Relaxed crystal structures

PbMoO3 (Pm-3m), relaxed in r2SCAN:
{"group": "Pm-3m", "cell": {"a": 4.01}, "sites": [["Pb", "1a", 0, 0, 0], ["Mo", "1b", 0.5, 0.5, 0.5], ["O", "3c", 0, 0.5, 0.5]]}

TlBaO3 (Imma), relaxed in r2SCAN:
{"group": "Imma", "cell": {"a": 6.034, "b": 8.548, "c": 6.124}, "sites": [["Ba", "4e", 0, 0.25, 0.5026], ["Tl", "4a", 0, 0, 0], ["O", "4e", 0, 0.25, 0.0541], ["O", "8g", 0.25, 0.9705, 0.25]]}

PbHgO3 (R-3c), relaxed in r2SCAN:
{"group": "R-3c", "cell": {"a": 5.791, "c": 14.545}, "sites": [["Hg", "6a", 0, 0, 0.25], ["Pb", "6b", 0, 0, 0], ["O", "18e", 0.3789, 0, 0.25]]}

YCuO3 (P63/mmc), relaxed in r2SCAN:
{"group": "P6_3/mmc", "cell": {"a": 3.618, "c": 10.773}, "sites": [["Y", "2a", 0, 0, 0], ["Cu", "2c", "1/3", "2/3", 0.25], ["O", "2b", 0, 0, 0.25], ["O", "4f", "1/3", "2/3", 0.0841]]}

TlWO3 (Pm-3m), relaxed in PBEsol:
{"group": "Pm-3m", "cell": {"a": 3.971}, "sites": [["Tl", "1a", 0, 0, 0], ["W", "1b", 0.5, 0.5, 0.5], ["O", "3c", 0, 0.5, 0.5]]}
